Relaxed structures from a DFT study of an O vacancy near the interface of amorphous Al2O3 on amorphous InGaZn4O7

They can include metastable forms and reference structures, such as a clean host or a free molecule. Learned potentials proposed many of the starting structures, and made any amorphous part.

A periodic cell (Al52Ga11In11O154Zn44, charge +1, net moment 1 μB), relaxed in HSE06:
272
Lattice="11 0 0 0 11 0 0 0 25.5228" pbc="T T T"
O 2.117 0.268 0.025
Zn 0.489 1.287 0.073
Zn 3.587 4.306 0.1
Zn 2.416 6.797 0.094
Al 3.522 1.308 0.19
O 5.513 3.805 0.215
O 8.574 7.796 0.185
Al 10.671 4.6 0.253
Zn 10.544 7.897 0.437
Zn 5.069 8.653 0.353
Ga 6.598 0.5 0.468
In 7.575 5.877 0.647
O 6.994 9.745 0.578
O 3.171 8.76 0.716
Zn 8.545 2.303 1.345
O 3.039 5.613 1.423
O 5.997 7.245 1.395
O 10.365 1.49 1.763
O 3.706 1.863 1.897
O 10.872 4.511 2.023
O 6.809 1.359 2.076
O 7.805 3.94 2.108
O 0.78 7.593 2.109
In 7.729 8.473 2.121
In 5.753 3.216 2.345
Zn 4.497 6.533 2.381
Zn 1.358 5.729 2.477
O 8.524 6.564 2.521
Zn 2.337 8.78 2.522
Zn 10.699 10.854 2.761
Zn 10.892 2.85 3.002
O 9.53 9.333 3.012
O 1.656 10.586 2.975
Ga 3.07 0.746 3.218
O 4.982 4.933 3.362
Zn 10.54 7.727 3.603
O 3.815 7.927 3.608
In 8.834 4.901 3.694
O 7 9.556 3.717
O 4.555 10.906 3.834
Zn 6.426 0.624 3.853
O 5.689 2.493 4.405
O 1.95 5.535 4.382
Zn 5.237 9.025 4.472
In 3.458 3.952 4.628
O 10.269 3.512 4.665
Ga 8.676 9.97 4.659
O 10.284 0.208 4.765
Zn 5.795 5.827 4.934
O 0.997 8.423 4.869
O 9.899 6.383 4.984
O 2.41 1.018 5.148
Zn 2.671 7.324 5.074
Zn 1.103 10.401 5.114
O 7.588 5.063 5.387
O 7.671 0.344 5.46
O 6.456 7.482 5.633
Zn 4.311 0.66 5.678
In 0.387 5.025 5.709
Zn 9.342 1.423 6.037
Ga 8.227 6.93 6.019
O 9.072 8.714 5.96
O 4.676 4.689 6.104
In 6.473 3.273 6.229
O 4.82 9.787 6.286
Zn 1.297 1.898 6.426
O 1.757 3.754 6.678
In 10.955 8.21 6.678
O 3.315 7.582 6.856
Zn 6.537 10.803 6.966
O 5.372 1.474 7.065
O 8.212 2.477 7.179
O 1.141 9.874 7.194
Zn 5.506 8.132 7.295
O 0.525 6.354 7.409
O 10.794 1.549 7.51
Zn 3.115 9.448 7.478
O 8.675 6.902 7.837
Zn 4.662 5.109 8.009
O 6.236 4.035 8.227
Zn 2.362 6.711 8.261
O 6.722 9.53 8.386
Zn 9.741 2.928 8.534
Ga 1.946 3.768 8.546
Zn 4.245 1.244 8.644
O 5.569 6.729 8.608
Zn 0.298 10.991 8.615
Zn 7.03 2.41 8.86
Zn 7.288 5.65 8.88
Zn 10.183 5.798 8.942
O 2.583 2.129 8.988
O 3.899 10.343 8.993
O 3.084 5.08 9.153
In 8.349 8.565 9.255
O 0.351 4.067 9.368
O 8.767 4.488 9.373
O 9.649 10.174 9.527
O 2.277 7.842 9.763
O 5.743 1.389 9.973
O 8.626 2.056 10.06
Zn 5.709 10.229 10.098
O 10.441 7.176 10.276
O 1.222 10.982 10.303
O 7.545 7.104 10.473
Zn 5.554 7.269 10.46
Ga 8.672 0.356 10.71
In 2.878 9.617 10.741
Ga 1.1 7.28 11.039
In 2.201 1.705 11.055
Ga 8.453 3.686 11.127
O 7.361 10.197 11.162
Zn 3.485 5.087 11.27
O 4.779 8.843 11.277
Ga 5.452 2.455 11.437
O 6.634 3.886 11.37
Zn 0.416 4.418 11.355
Zn 10.827 9.967 11.395
O 3.764 3.182 11.594
O 3.535 0.314 11.845
Zn 8.998 6.95 11.774
O 9.625 4.943 11.86
O 1.72 5.788 12.013
O 4.953 6.131 11.984
O 9.799 0.416 12.134
O 0.729 2.677 12.138
O 1.241 8.808 12.05
O 9.458 8.667 12.641
Zn 6.493 5.294 12.794
O 8.48 2.631 12.891
Zn 4.749 7.837 13.021
Zn 7.797 9.61 12.993
O 5.68 1.586 13.147
Ga 10.204 1.962 13.104
Al 4.144 0.536 13.454
O 8.024 6.231 13.627
Zn 0.058 8.576 13.701
Zn 9.689 5.266 13.815
O 3.019 7.537 13.903
Ga 7.135 2.42 14.126
Zn 4.302 3.28 14.053
Al 2.015 6.083 14.061
O 6.372 8.331 14.097
Zn 1.557 2.697 14.176
O 2.716 4.441 14.236
O 0.236 6.664 14.241
O 3.196 1.681 14.275
O 6.185 4.055 14.338
O 0.219 1.212 14.378
O 10.55 3.711 14.412
O 4.243 9.982 14.358
O 7.242 10.633 14.589
O 1.257 9.623 14.858
Al 7.58 7.311 14.982
Al 2.873 8.921 14.972
Al 5.819 9.758 15.246
Al 0.372 10.997 15.556
O 7.806 1.883 15.774
O 9.05 7.82 15.851
Al 8.132 0.177 15.983
O 4.342 5.687 16.017
O 1.825 6.014 16.009
O 9.719 10.419 15.961
Al 10.76 3.777 16.129
Al 5.89 4.769 16.059
Al 0.184 6.711 16.068
O 4.583 3.243 16.157
Al 2.968 4.431 16.154
O 6.806 6.371 16.229
O 1.494 3.26 16.269
O 5.345 0.167 16.545
O 10.099 5.418 16.593
O 3.186 8.405 16.614
O 6.368 8.898 16.699
O 7.39 4.15 16.977
Al 9.729 8.965 16.974
O 0.902 0.549 17.054
Al 4.835 1.78 17.107
O 0.326 8.189 17.077
O 9.846 2.874 17.258
Al 3.495 6.49 17.408
Al 1.613 2.001 17.534
Al 7.956 2.532 17.531
Al 8.539 5.361 17.542
O 7.733 0.009 17.727
Al 6.406 7.452 17.794
Al 1.913 8.64 17.84
O 3.28 1.529 17.939
O 3.068 4.72 17.939
Al 6.076 10.242 17.971
O 6.155 2.336 18.209
O 5.003 6.567 18.446
O 7.763 6.589 18.565
O 2.397 7.18 18.631
O 9.469 9.428 18.671
O 2.189 10.031 18.84
O 1.085 2.932 18.931
O 8.777 1.897 19.095
Al 10.186 3.068 19.109
O 9.154 4.569 19.101
O 5.976 8.82 19.079
Al 8.922 0.136 19.24
Al 3.305 0.333 19.244
O 5.064 0.124 19.312
Al 2.492 4.169 19.479
Al 5.718 3.101 19.715
O 3.921 3.103 20.12
O 6.426 4.693 20.054
O 1.131 5.27 20.078
Al 8.157 5.619 20.142
Al 5.171 5.936 20.086
Al 9.982 8.496 20.062
O 0.709 8.4 20.16
O 10.649 0.246 20.264
Al 2.01 6.939 20.333
Al 1.153 10.139 20.416
O 9.309 6.989 20.464
Al 5.029 8.645 20.567
O 7.724 10.817 20.555
O 3.561 5.57 20.661
Al 6.07 0.343 20.841
O 2.421 0.415 20.785
O 10.527 3.017 20.953
O 3.295 8.325 20.968
O 5.892 2.067 21.141
O 5.827 7.161 21.21
Al 0.559 4.351 21.435
O 9.466 9.184 21.633
Al 10.729 1.413 21.672
O 5.268 9.993 21.657
Al 4.261 2.624 21.851
O 8.317 5.554 22.015
O 2.162 3.76 22.091
O 1.816 6.611 22.136
Al 8.976 7.303 22.175
Al 8.371 10.496 22.217
O 0.912 10.076 22.35
O 9.206 1.133 22.515
Al 3.269 5.327 22.523
Al 2.333 0.309 22.571
Al 2.95 8.076 22.721
O 3.941 1.146 22.766
O 4.689 4.06 22.857
O 10.745 4.844 22.948
O 6.795 0.333 23.009
O 1.051 1.594 22.957
O 7.604 7.906 23.05
Al 5.941 7.219 23.101
O 4.175 6.839 23.191
O 10.386 7.505 23.25
Al 8.916 4.595 23.318
O 7.526 3.387 23.403
Al 10.577 9.312 23.354
Al 5.024 10.587 23.384
Al 7.864 1.668 23.521
O 3.224 9.85 23.478
Al 0.747 6.378 23.603
Al 1.655 3.235 23.793
O 8.932 9.959 23.876
Al 6.017 4.196 24.04
O 2.305 5.088 24.131
O 5.733 8.897 24.084
O 1.873 7.887 24.158
O 6.472 5.868 24.256
Al 7.688 8.901 24.559
O 2.968 2.682 24.849
Al 2.076 9.544 24.989
O 0.338 3.144 25.05
O 9.042 4.763 25.099
O 0.255 9.546 25.065
O 4.958 0.416 25.15
O 7.975 1.465 25.242
O 0.355 6.16 25.38

A periodic cell (Al52Ga11In11O154Zn44, charge +1, net moment 1 μB), relaxed in HSE06:
272
Lattice="11 0 0 0 11 0 0 0 25.5228" pbc="T T T"
Zn 3.569 4.407 0.016
Zn 0.505 1.289 0.054
O 5.503 3.846 0.173
O 8.565 7.78 0.163
Al 10.681 4.598 0.274
Zn 2.249 6.947 0.324
Zn 10.52 7.921 0.402
Zn 5.073 8.62 0.354
Ga 6.632 0.497 0.46
In 7.585 5.862 0.643
O 7.001 9.738 0.56
O 3.189 8.849 0.787
Zn 8.559 2.319 1.327
O 3.023 5.621 1.418
O 6.015 7.217 1.413
O 10.375 1.469 1.74
O 3.843 1.889 1.709
O 10.884 4.49 2.049
O 6.831 1.375 2.062
O 7.804 3.981 2.073
O 0.856 7.566 2.09
In 7.753 8.474 2.097
In 5.75 3.231 2.281
Zn 4.486 6.52 2.386
O 8.633 6.598 2.536
Zn 1.388 5.669 2.556
Zn 2.329 8.796 2.635
Ga 3.227 0.645 2.847
Zn 10.756 10.861 2.793
O 9.564 9.343 2.939
Zn 10.885 2.801 2.999
O 1.722 10.673 3.008
O 4.925 4.889 3.336
Zn 10.503 7.679 3.553
O 3.816 7.904 3.635
In 8.869 4.893 3.684
O 6.996 9.583 3.651
O 4.541 10.943 3.81
Zn 6.436 0.654 3.854
O 5.662 2.52 4.365
O 1.996 5.424 4.422
Zn 5.308 8.951 4.475
Ga 8.676 9.983 4.591
O 10.204 3.412 4.651
In 3.495 3.813 4.662
O 10.297 0.166 4.761
Zn 5.74 5.77 4.894
O 0.95 8.361 4.854
O 9.993 6.28 5.008
Zn 2.635 7.291 5.094
O 7.576 5.073 5.341
O 7.712 0.377 5.405
Zn 0.961 10.29 5.359
O 6.354 7.423 5.601
Zn 4.294 0.57 5.67
In 0.416 4.833 5.718
O 8.981 8.603 5.758
Zn 9.416 1.464 6.013
Ga 8.119 6.895 5.968
O 2.443 0.301 6.123
O 4.675 4.643 6.111
In 6.479 3.244 6.224
O 5.005 9.778 6.223
In 10.774 7.913 6.621
O 1.788 3.577 6.676
O 3.277 7.717 6.851
Zn 6.6 10.805 6.933
O 5.393 1.477 7.018
Zn 1.546 1.65 7.089
O 8.218 2.473 7.162
Zn 5.378 8.172 7.292
O 0.586 6.151 7.422
O 0.788 9.532 7.379
Zn 2.916 9.625 7.363
O 10.716 1.448 7.611
O 8.778 6.944 7.752
Zn 4.699 5.119 8.003
O 6.268 4.042 8.224
Zn 2.358 6.8 8.247
O 6.745 9.588 8.425
Ga 1.975 3.849 8.535
Zn 4.266 1.213 8.592
Zn 9.745 2.863 8.58
O 5.618 6.751 8.563
Zn 0.081 10.804 8.658
Zn 7.036 2.388 8.84
O 2.571 2.131 8.894
Zn 7.314 5.627 8.898
O 3.856 10.327 8.924
Zn 10.257 5.727 8.977
O 3.12 5.13 9.124
In 8.336 8.525 9.199
O 0.401 4.007 9.428
O 8.801 4.472 9.362
O 9.533 10.134 9.686
O 5.716 1.404 9.942
O 2.343 7.763 9.852
O 8.592 2.047 10.095
Zn 5.703 10.243 10.098
O 10.46 7.138 10.278
O 1.187 10.969 10.264
O 7.548 7.083 10.442
Zn 5.537 7.275 10.425
In 2.859 9.619 10.688
Ga 8.593 0.372 10.826
In 2.158 1.695 10.992
Ga 8.441 3.681 11.137
Ga 1.099 7.273 11.078
O 4.767 8.847 11.244
Zn 3.477 5.103 11.259
O 7.226 10.326 11.322
Ga 5.418 2.474 11.403
O 6.619 3.897 11.362
Zn 0.42 4.403 11.405
Zn 10.804 9.981 11.431
O 3.715 3.18 11.483
O 3.501 0.319 11.813
Zn 9 6.953 11.758
O 9.616 4.94 11.862
O 4.951 6.144 11.963
O 1.717 5.777 12.054
O 1.217 8.819 12.058
O 9.799 0.43 12.187
O 0.737 2.656 12.159
O 9.426 8.657 12.657
Zn 6.477 5.299 12.794
O 8.468 2.637 12.898
Zn 4.735 7.857 12.993
Zn 7.76 9.583 13.031
O 5.645 1.625 13.129
Ga 10.198 1.982 13.14
Al 4.128 0.536 13.418
O 8.007 6.239 13.624
Zn 0.036 8.581 13.711
Zn 9.675 5.288 13.819
O 3.015 7.54 13.894
Ga 7.12 2.419 14.122
Zn 4.315 3.258 14.099
Al 2.018 6.079 14.051
O 6.351 8.332 14.106
Zn 1.573 2.695 14.164
O 2.731 4.436 14.24
O 0.234 6.67 14.246
O 3.197 1.669 14.276
O 6.186 4.063 14.346
O 4.234 9.99 14.338
O 0.209 1.248 14.429
O 10.542 3.73 14.401
O 7.219 10.643 14.609
O 1.246 9.635 14.858
Al 7.569 7.318 14.982
Al 2.863 8.929 14.956
Al 5.796 9.766 15.253
Al 0.371 0.007 15.574
O 7.798 1.889 15.773
O 9.037 7.831 15.851
Al 8.128 0.182 15.986
O 4.348 5.691 16.019
O 1.832 6.015 16.004
O 9.716 10.426 15.966
Al 10.76 3.777 16.119
Al 5.894 4.775 16.065
Al 0.195 6.71 16.07
O 4.588 3.246 16.17
Al 2.965 4.439 16.158
O 6.817 6.373 16.238
O 1.494 3.265 16.27
O 5.329 0.166 16.555
O 10.1 5.422 16.588
O 3.186 8.418 16.599
O 6.357 8.9 16.7
O 7.39 4.156 16.983
Al 9.73 8.967 16.971
O 0.901 0.55 17.077
Al 4.837 1.782 17.118
O 0.328 8.191 17.075
O 9.846 2.878 17.251
Al 3.502 6.497 17.407
Al 1.612 2.01 17.541
Al 7.957 2.538 17.529
Al 8.538 5.373 17.537
O 7.731 0.011 17.728
Al 6.412 7.459 17.796
Al 1.92 8.654 17.83
O 3.28 1.54 17.946
O 3.068 4.731 17.941
Al 6.075 10.243 17.97
O 6.162 2.338 18.215
O 5.012 6.569 18.442
O 7.771 6.6 18.571
O 2.412 7.2 18.627
O 9.476 9.434 18.669
O 2.207 10.036 18.841
O 1.085 2.95 18.936
O 8.782 1.9 19.091
Al 10.186 3.079 19.099
O 9.159 4.58 19.095
O 5.982 8.826 19.08
Al 8.929 0.139 19.232
Al 3.317 0.341 19.244
O 5.075 0.13 19.313
Al 2.5 4.189 19.488
Al 5.729 3.102 19.723
O 3.933 3.112 20.116
O 6.439 4.695 20.059
O 1.131 5.302 20.071
Al 8.17 5.63 20.143
Al 5.18 5.936 20.079
Al 9.997 8.505 20.059
O 0.722 8.414 20.152
O 10.665 0.253 20.262
Al 2.018 6.966 20.33
Al 1.171 10.148 20.413
O 9.328 6.997 20.466
O 3.563 5.581 20.645
Al 5.035 8.645 20.563
O 7.743 10.811 20.553
Al 6.089 0.341 20.834
O 2.438 0.426 20.785
O 10.516 3.034 20.944
O 3.308 8.337 20.975
O 5.891 2.062 21.149
O 5.842 7.161 21.195
Al 0.552 4.368 21.411
O 9.505 9.189 21.64
Al 10.731 1.429 21.656
O 5.282 9.995 21.65
Al 4.252 2.63 21.848
O 2.163 3.769 22.044
O 8.349 5.559 22.018
O 1.827 6.65 22.135
Al 9.013 7.305 22.182
Al 8.394 10.49 22.215
O 0.942 10.075 22.353
O 9.218 1.133 22.509
Al 3.27 5.339 22.501
Al 2.337 0.318 22.568
Al 2.97 8.072 22.738
O 3.938 1.157 22.788
O 4.696 4.077 22.833
O 1.047 1.608 22.943
O 6.821 0.317 22.998
O 10.77 4.827 22.953
O 7.621 7.928 23.016
Al 5.962 7.216 23.079
O 4.199 6.828 23.169
Al 8.938 4.59 23.319
O 10.423 7.505 23.267
Al 10.605 9.317 23.349
O 7.538 3.39 23.388
Al 5.054 10.568 23.372
Al 7.873 1.67 23.505
O 3.249 9.85 23.481
Al 0.804 6.371 23.631
Al 1.62 3.28 23.752
O 8.957 9.954 23.881
Al 6.029 4.214 24.007
O 2.261 5.105 24.085
O 5.742 8.876 24.083
O 6.509 5.878 24.231
O 1.928 7.881 24.213
Al 7.692 8.9 24.539
O 2.979 2.761 24.759
Al 2.118 9.571 24.996
O 5.018 0.422 25.089
O 0.351 3.151 25.062
O 9.056 4.748 25.104
O 0.292 9.567 25.069
O 7.995 1.473 25.227
O 0.336 6.169 25.398
O 2.172 0.318 25.508
Al 3.589 1.37 25.517

A periodic cell (Al52Ga11In11O154Zn44), relaxed in HSE06:
272
Lattice="11 0 0 0 11 0 0 0 25.5228" pbc="T T T"
Zn 3.597 4.413 0.033
Zn 0.537 1.321 0.099
Al 3.612 1.367 0.076
O 8.576 7.781 0.141
O 5.558 3.912 0.157
Al 10.713 4.615 0.277
Zn 2.237 7.036 0.396
Zn 10.53 7.941 0.387
Zn 5.098 8.64 0.356
Ga 6.645 0.506 0.453
O 7.015 9.742 0.542
In 7.595 5.849 0.643
O 3.218 8.897 0.766
Zn 8.582 2.314 1.337
O 3.035 5.65 1.398
O 6.029 7.219 1.409
O 3.947 1.934 1.724
O 10.397 1.497 1.75
O 6.888 1.361 2.046
O 7.846 4.013 2.048
O 10.939 4.517 2.046
O 0.942 7.652 2.059
In 7.768 8.48 2.08
In 5.794 3.226 2.264
Zn 4.493 6.524 2.393
O 8.671 6.621 2.515
Zn 1.424 5.715 2.572
Zn 2.422 9.022 2.62
Zn 10.795 10.897 2.821
O 9.581 9.37 2.92
Zn 10.966 2.831 3.004
O 1.765 10.85 3.101
Ga 3.157 1.141 3.214
O 4.888 4.852 3.301
Zn 10.544 7.691 3.479
O 3.815 7.955 3.599
O 6.987 9.589 3.628
In 8.893 4.919 3.688
O 4.502 0.085 3.879
Zn 6.428 0.674 3.869
O 5.977 2.571 4.314
O 2.038 5.426 4.424
Zn 5.298 8.976 4.452
O 10.199 3.405 4.639
In 3.404 3.669 4.559
Ga 8.671 9.969 4.573
O 10.282 0.142 4.787
O 0.963 8.399 4.824
Zn 5.678 5.676 4.871
O 10.137 6.271 4.907
Zn 2.635 7.304 5.041
O 7.592 5.152 5.338
Zn 0.998 10.309 5.283
O 7.724 0.322 5.45
O 6.194 7.374 5.585
In 0.441 4.813 5.689
O 8.915 8.527 5.698
Zn 4.26 0.472 5.764
Zn 9.386 1.431 6.027
Ga 7.949 6.932 5.999
O 4.604 4.513 6.054
O 2.407 0.226 6.248
In 6.48 3.217 6.209
O 5.052 9.738 6.23
In 10.741 7.862 6.511
O 1.724 3.545 6.715
O 3.191 7.715 6.849
O 5.391 1.45 7.041
Zn 6.609 10.762 6.953
Zn 1.498 1.63 7.111
O 8.211 2.473 7.177
Zn 5.226 8.127 7.273
O 0.524 6.132 7.426
O 0.677 9.449 7.422
Zn 2.731 9.572 7.467
O 10.675 1.418 7.644
O 8.664 6.923 7.75
Zn 4.649 5.076 7.929
O 6.242 4.039 8.2
Zn 2.285 6.767 8.241
Ga 1.938 3.828 8.55
O 5.546 6.726 8.542
O 6.745 9.615 8.491
Zn 4.231 1.174 8.587
Zn 9.707 2.855 8.581
Zn 0.017 10.767 8.663
Zn 6.988 2.365 8.82
O 2.552 2.118 8.918
Zn 7.274 5.621 8.87
O 3.811 10.292 8.931
Zn 10.226 5.714 8.962
O 3.096 5.113 9.11
In 8.32 8.501 9.193
O 8.77 4.473 9.367
O 0.371 3.995 9.454
O 9.488 10.117 9.734
O 2.316 7.747 9.846
O 5.673 1.399 9.947
O 8.548 2.043 10.1
Zn 5.691 10.235 10.118
O 10.418 7.127 10.274
O 1.16 10.95 10.262
O 7.503 7.075 10.445
Zn 5.492 7.26 10.4
In 2.834 9.604 10.705
Ga 8.554 0.377 10.85
In 2.13 1.68 10.992
Ga 8.413 3.682 11.126
Ga 1.062 7.263 11.066
Zn 3.454 5.096 11.237
O 4.744 8.834 11.247
Ga 5.391 2.472 11.403
O 6.593 3.892 11.368
Zn 0.393 4.398 11.413
Zn 10.774 9.975 11.428
O 7.165 10.392 11.395
O 3.689 3.176 11.506
O 3.465 0.308 11.835
Zn 8.962 6.948 11.754
O 9.588 4.935 11.867
O 4.923 6.137 11.959
O 1.694 5.775 12.052
O 1.185 8.805 12.055
O 9.783 0.43 12.196
O 0.722 2.652 12.17
O 9.399 8.649 12.665
Zn 6.455 5.301 12.786
O 8.453 2.638 12.9
Zn 4.729 7.85 12.99
Zn 7.745 9.586 13.044
O 5.618 1.635 13.142
Ga 10.181 1.982 13.144
Al 4.106 0.539 13.43
O 7.986 6.241 13.625
Zn 0.016 8.581 13.71
Zn 9.655 5.29 13.819
O 3.002 7.543 13.889
Al 2.005 6.08 14.037
Ga 7.106 2.423 14.122
Zn 4.303 3.259 14.09
O 6.335 8.337 14.112
Zn 1.563 2.698 14.158
O 2.723 4.439 14.235
O 0.222 6.673 14.244
O 3.181 1.668 14.3
O 6.18 4.07 14.345
O 0.191 1.258 14.439
O 10.532 3.74 14.403
O 4.223 9.994 14.35
O 7.209 10.65 14.619
O 1.237 9.638 14.852
Al 7.559 7.325 14.981
Al 2.853 8.928 14.955
Al 5.787 9.774 15.261
Al 0.368 0.011 15.573
O 7.799 1.897 15.771
O 9.032 7.835 15.847
Al 8.127 0.19 15.988
O 4.342 5.697 16.01
O 1.825 6.016 15.995
O 9.713 10.429 15.963
Al 10.761 3.784 16.118
Al 5.891 4.783 16.061
Al 0.194 6.714 16.066
O 4.587 3.253 16.166
Al 2.96 4.447 16.151
O 6.803 6.384 16.235
O 1.493 3.268 16.267
O 5.328 0.172 16.562
O 10.103 5.429 16.591
O 3.178 8.416 16.596
O 6.368 8.913 16.702
O 7.397 4.168 16.977
Al 9.727 8.97 16.968
O 0.902 0.554 17.075
Al 4.839 1.792 17.116
O 0.327 8.195 17.073
O 9.848 2.886 17.251
Al 3.506 6.501 17.404
Al 1.616 2.014 17.539
Al 7.962 2.547 17.525
Al 8.546 5.377 17.541
O 7.737 0.027 17.729
Al 6.416 7.468 17.792
Al 1.919 8.656 17.838
O 3.284 1.546 17.943
O 3.067 4.738 17.933
Al 6.084 10.258 17.979
O 6.169 2.351 18.203
O 5.019 6.571 18.433
O 7.78 6.612 18.562
O 2.417 7.2 18.625
O 9.482 9.446 18.662
O 2.225 10.044 18.834
O 1.092 2.958 18.929
O 8.785 1.915 19.092
Al 10.194 3.089 19.104
O 9.168 4.592 19.096
O 5.982 8.832 19.072
Al 8.941 0.154 19.233
Al 3.333 0.349 19.244
O 5.092 0.147 19.323
Al 2.512 4.198 19.487
Al 5.746 3.115 19.714
O 6.454 4.708 20.048
O 3.952 3.126 20.099
O 1.143 5.306 20.076
Al 8.183 5.647 20.144
Al 5.192 5.945 20.073
O 0.737 8.427 20.134
Al 10.012 8.522 20.051
O 10.677 0.268 20.246
Al 2.036 6.97 20.333
Al 1.183 10.162 20.409
O 9.338 7.017 20.452
O 7.754 10.814 20.545
O 3.575 5.591 20.636
Al 5.046 8.655 20.562
O 2.443 0.441 20.774
Al 6.107 0.359 20.862
O 10.534 3.042 20.943
O 3.32 8.344 20.969
O 5.915 2.086 21.138
O 5.86 7.17 21.179
Al 0.578 4.37 21.423
O 9.531 9.207 21.63
O 5.296 9.997 21.65
Al 10.754 1.436 21.655
Al 4.268 2.651 21.837
O 2.197 3.767 22.035
O 8.376 5.576 22.009
O 1.848 6.659 22.134
Al 9.038 7.318 22.175
Al 8.409 10.496 22.209
O 0.952 10.098 22.337
O 9.236 1.139 22.495
Al 3.292 5.348 22.503
Al 2.357 0.337 22.563
O 3.966 1.163 22.745
Al 2.992 8.08 22.739
O 4.723 4.096 22.813
O 1.073 1.627 22.929
O 10.79 4.845 22.948
O 6.833 0.339 22.965
O 7.639 7.962 22.982
Al 5.984 7.235 23.066
O 4.224 6.837 23.151
Al 8.964 4.609 23.318
O 10.451 7.518 23.253
Al 10.623 9.331 23.342
O 7.565 3.407 23.368
Al 5.06 10.585 23.37
Al 7.892 1.686 23.494
O 3.26 9.865 23.462
Al 0.839 6.382 23.642
Al 1.674 3.278 23.765
O 8.971 9.965 23.872
Al 6.058 4.242 23.989
O 2.284 5.097 24.073
O 5.757 8.884 24.071
O 6.555 5.903 24.194
O 1.959 7.888 24.215
Al 7.706 8.907 24.528
O 3.035 2.751 24.768
O 0.31 9.574 25.048
Al 2.135 9.597 24.982
O 5.032 0.432 25.073
O 0.393 3.17 25.062
O 9.088 4.761 25.096
O 8.009 1.484 25.21
O 0.354 6.191 25.397
O 2.178 0.339 25.481
